Relaxed point defects in RhVO4 (Cmcm)

Each is one defect in a periodic cell, named by the atoms that it adds and removes. Nearby atoms may have rearranged, and its site needn't be the most stable one. Unless it was free, the lattice is the bulk crystal's, which may come from another functional.

Si in place of one V atom (O64Rh16SiV15, charge -1), loosely relaxed in r2SCAN:
96
Lattice="11.11 0 0 5.555 -8.3636 -6.2034 5.555 8.3636 -6.2034" pbc="T T T"
V 13.876 -1.207 -10.858
V 19.454 -1.206 -10.857
O 15.364 -0.173 -10.856
O 17.965 -0.174 -10.855
O 9.803 -0.147 -10.857
O 12.417 -0.149 -10.856
O 13.876 -2.197 -9.512
O 19.45 -2.196 -9.511
O 11.112 2.047 -9.493
O 16.664 1.97 -9.52
Rh 8.335 -4.172 -9.3
Rh 13.884 -4.173 -9.301
Rh 16.664 -0.004 -9.304
Rh 11.109 0.061 -9.314
Rh 8.384 4.15 -9.32
Rh 13.838 4.151 -9.319
O 16.665 -1.977 -9.092
O 11.108 -1.948 -9.071
O 8.327 2.191 -9.103
O 13.895 2.192 -9.102
O 7.024 -4.014 -7.767
O 15.195 -4.015 -7.767
V 11.11 -2.96 -7.751
O 9.81 0.187 -7.754
O 12.409 0.187 -7.755
O 15.36 0.167 -7.754
O 17.968 0.166 -7.754
V 8.334 1.218 -7.753
V 13.884 1.219 -7.753
O 7.044 4.367 -7.779
O 15.177 4.366 -7.775
V 11.11 5.394 -7.759
V 16.666 5.404 -7.758
O 9.622 -3.998 -7.734
O 12.598 -3.997 -7.734
V 16.664 -2.97 -7.747
O 9.642 4.347 -7.744
O 12.58 4.351 -7.744
O 8.344 -6.17 -6.406
O 13.884 -6.171 -6.406
O 11.117 -1.972 -6.4
O 16.668 -1.967 -6.411
O 8.33 2.221 -6.415
O 13.897 2.222 -6.414
O 11.112 6.389 -6.416
O 16.666 6.414 -6.436
Rh 5.555 -8.303 -6.197
Rh 8.283 -4.212 -6.19
Rh 13.938 -4.213 -6.189
Rh 11.111 -0.002 -6.204
Rh 16.665 0 -6.206
Rh 8.331 4.191 -6.209
Rh 13.89 4.192 -6.208
O 11.107 -6.396 -5.99
O 5.559 -6.316 -6.023
O 8.298 -2.235 -5.987
O 13.916 -2.237 -5.986
O 5.552 1.975 -5.997
O 11.108 1.971 -5.99
O 8.32 6.164 -5.999
O 13.893 6.165 -5.998
Si 5.558 -5.469 -4.656
V 11.111 -5.395 -4.654
O 4.194 -4.437 -4.653
O 6.919 -4.435 -4.654
O 9.604 -4.384 -4.651
O 12.618 -4.383 -4.652
V 8.323 -1.232 -4.655
V 13.9 -1.233 -4.654
O 4.254 -0.169 -4.653
O 6.858 -0.171 -4.652
O 9.804 -0.189 -4.654
O 12.419 -0.19 -4.652
V 5.555 2.968 -4.655
V 11.111 2.969 -4.655
O 7.026 4.018 -4.654
O 9.63 4.012 -4.652
O 12.589 4.015 -4.653
O 15.195 4.018 -4.651
O 8.301 -2.233 -3.321
O 13.92 -2.234 -3.32
O 5.555 1.977 -3.31
O 11.109 1.974 -3.316
Rh 5.556 0 -3.1
Rh 11.111 0 -3.103
O 5.556 -1.969 -2.894
O 11.114 -1.971 -2.905
O 2.784 2.22 -2.891
O 8.327 2.219 -2.891
O 4.251 0.168 -1.555
O 6.858 0.166 -1.553
O 9.81 0.187 -1.555
O 12.408 0.187 -1.554
V 2.774 1.219 -1.55
V 8.334 1.218 -1.55
Rh 5.554 -0.004 -0.002

Si in place of one V atom (O64Rh16SiV15, charge +1), loosely relaxed in r2SCAN:
96
Lattice="11.11 0 0 5.555 -8.3636 -6.2034 5.555 8.3636 -6.2034" pbc="T T T"
V 13.879 -1.203 -10.865
V 19.452 -1.201 -10.863
O 12.384 -0.162 -10.861
O 15.367 -0.177 -10.864
O 17.957 -0.175 -10.861
O 9.8 -0.129 -10.863
O 13.878 -2.198 -9.525
O 19.453 -2.193 -9.52
O 11.124 2.038 -9.502
O 16.667 1.973 -9.528
Rh 8.335 -4.167 -9.307
Rh 13.883 -4.168 -9.308
Rh 16.664 0.003 -9.313
Rh 11.11 0.071 -9.317
O 16.664 -1.966 -9.095
O 11.109 -1.929 -9.07
O 8.335 2.202 -9.104
O 13.892 2.201 -9.107
O 7.038 -3.998 -7.772
O 15.19 -4.005 -7.772
V 16.665 -2.96 -7.753
V 11.108 -2.949 -7.752
O 9.834 0.214 -7.765
O 12.412 0.192 -7.759
O 15.372 0.182 -7.759
O 17.959 0.184 -7.761
V 8.33 1.225 -7.757
V 13.889 1.227 -7.757
O 7.064 4.397 -7.791
O 12.593 4.366 -7.751
O 15.167 4.381 -7.785
V 11.111 5.404 -7.761
V 16.663 5.414 -7.763
O 9.609 -3.977 -7.733
O 12.621 -3.963 -7.734
O 9.638 4.356 -7.749
O 8.339 -6.161 -6.412
O 13.89 -6.158 -6.415
O 11.113 -1.962 -6.406
O 16.666 -1.957 -6.419
O 8.326 2.231 -6.424
O 13.894 2.232 -6.421
O 11.111 6.401 -6.422
O 16.665 6.428 -6.442
Rh 16.665 -8.295 -6.206
Rh 8.283 -4.206 -6.196
Rh 13.938 -4.204 -6.196
Rh 11.111 0.004 -6.212
Rh 16.665 0.008 -6.209
Rh 8.329 4.196 -6.215
Rh 13.891 4.198 -6.212
O 11.11 -6.39 -5.993
O 5.572 -6.325 -6.031
O 8.297 -2.232 -5.99
O 13.919 -2.233 -5.987
O 5.554 1.979 -6.001
O 11.111 1.972 -5.994
O 8.322 6.164 -5.999
O 13.895 6.168 -6.001
Si 5.555 -5.471 -4.665
V 11.111 -5.392 -4.659
O 4.175 -4.465 -4.66
O 6.928 -4.455 -4.662
O 9.588 -4.388 -4.657
O 12.626 -4.381 -4.659
V 8.322 -1.227 -4.659
V 13.901 -1.226 -4.658
O 4.258 -0.17 -4.66
O 6.851 -0.173 -4.658
O 9.806 -0.185 -4.659
O 12.398 -0.198 -4.657
V 5.554 2.97 -4.659
V 11.112 2.971 -4.66
O 7.028 4.021 -4.66
O 9.609 3.995 -4.656
O 12.598 4.013 -4.658
O 15.184 4.015 -4.656
O 8.298 -2.231 -3.326
O 13.923 -2.232 -3.328
O 5.556 1.98 -3.316
O 11.113 1.974 -3.324
Rh 2.829 -4.206 -3.12
Rh 8.282 -4.206 -3.121
Rh 5.556 0.007 -3.109
Rh 11.111 0.005 -3.107
O 5.555 -1.96 -2.895
O 11.11 -1.96 -2.905
O 2.786 2.229 -2.894
O 8.323 2.229 -2.892
O 4.262 0.182 -1.561
O 6.849 0.184 -1.557
O 9.834 0.216 -1.558
O 12.412 0.191 -1.56
V 2.78 1.227 -1.556
V 8.33 1.225 -1.556
Rh 5.554 0.005 -0.005

Si in place of one V atom (O64Rh16SiV15, atomic moments summing to 1 μB), loosely relaxed in r2SCAN:
96
Lattice="11.11 0 0 5.555 -8.3636 -6.2034 5.555 8.3636 -6.2034" pbc="T T T"
V 13.88 -1.21 -10.862
V 19.451 -1.208 -10.861
O 12.398 -0.16 -10.859
O 15.365 -0.181 -10.86
O 17.964 -0.178 -10.859
O 9.802 -0.139 -10.86
O 13.877 -2.204 -9.52
O 19.451 -2.201 -9.517
O 11.121 2.031 -9.501
O 16.665 1.967 -9.525
Rh 8.336 -4.176 -9.305
Rh 13.883 -4.178 -9.306
Rh 16.664 -0.006 -9.31
Rh 11.109 0.062 -9.315
Rh 8.384 4.149 -9.323
Rh 13.838 4.15 -9.322
O 16.665 -1.977 -9.095
O 11.108 -1.941 -9.073
O 8.332 2.191 -9.104
O 13.893 2.191 -9.106
O 7.027 -4.014 -7.771
O 15.193 -4.017 -7.772
V 11.108 -2.958 -7.752
V 16.665 -2.969 -7.752
O 9.821 0.196 -7.762
O 12.411 0.183 -7.759
O 15.363 0.167 -7.758
O 17.964 0.17 -7.758
V 8.329 1.217 -7.755
V 13.889 1.218 -7.755
O 7.054 4.379 -7.789
O 15.172 4.369 -7.784
V 11.11 5.395 -7.761
V 16.663 5.404 -7.761
O 9.615 -3.991 -7.732
O 12.611 -3.981 -7.732
O 9.641 4.345 -7.748
O 12.583 4.35 -7.749
O 8.341 -6.172 -6.411
O 13.888 -6.169 -6.413
O 11.115 -1.972 -6.404
O 16.667 -1.969 -6.415
O 8.327 2.22 -6.419
O 13.896 2.221 -6.418
O 11.112 6.389 -6.419
O 16.665 6.417 -6.438
Rh 5.555 -8.304 -6.203
Rh 8.282 -4.214 -6.196
Rh 13.939 -4.214 -6.195
Rh 11.111 -0.004 -6.21
Rh 16.665 -0.002 -6.208
Rh 8.33 4.188 -6.213
Rh 13.891 4.189 -6.212
O 11.108 -6.397 -5.99
O 5.567 -6.333 -6.028
O 8.298 -2.238 -5.99
O 13.918 -2.24 -5.988
O 5.552 1.972 -5.999
O 11.11 1.966 -5.992
O 8.321 6.159 -5.998
O 13.894 6.162 -5.999
Si 5.557 -5.478 -4.664
V 11.111 -5.397 -4.656
O 4.182 -4.468 -4.658
O 6.925 -4.458 -4.659
O 9.598 -4.388 -4.656
O 12.622 -4.385 -4.657
V 8.322 -1.234 -4.658
V 13.901 -1.234 -4.657
O 4.255 -0.174 -4.657
O 6.858 -0.174 -4.656
O 9.805 -0.191 -4.657
O 12.409 -0.199 -4.656
V 5.554 2.965 -4.657
V 11.112 2.966 -4.657
O 7.026 4.016 -4.658
O 9.62 3.998 -4.655
O 12.595 4.008 -4.656
O 15.192 4.015 -4.655
O 8.299 -2.236 -3.325
O 13.921 -2.238 -3.325
O 5.555 1.974 -3.313
O 11.111 1.969 -3.321
Rh 5.556 -0.003 -3.106
Rh 11.112 -0.003 -3.104
O 5.556 -1.971 -2.897
O 11.112 -1.971 -2.905
O 2.785 2.217 -2.894
O 8.324 2.217 -2.894
O 4.254 0.166 -1.559
O 6.854 0.169 -1.556
O 9.821 0.196 -1.556
O 12.411 0.181 -1.556
V 2.779 1.216 -1.555
V 8.33 1.216 -1.555
Rh 5.554 -0.005 -0.004
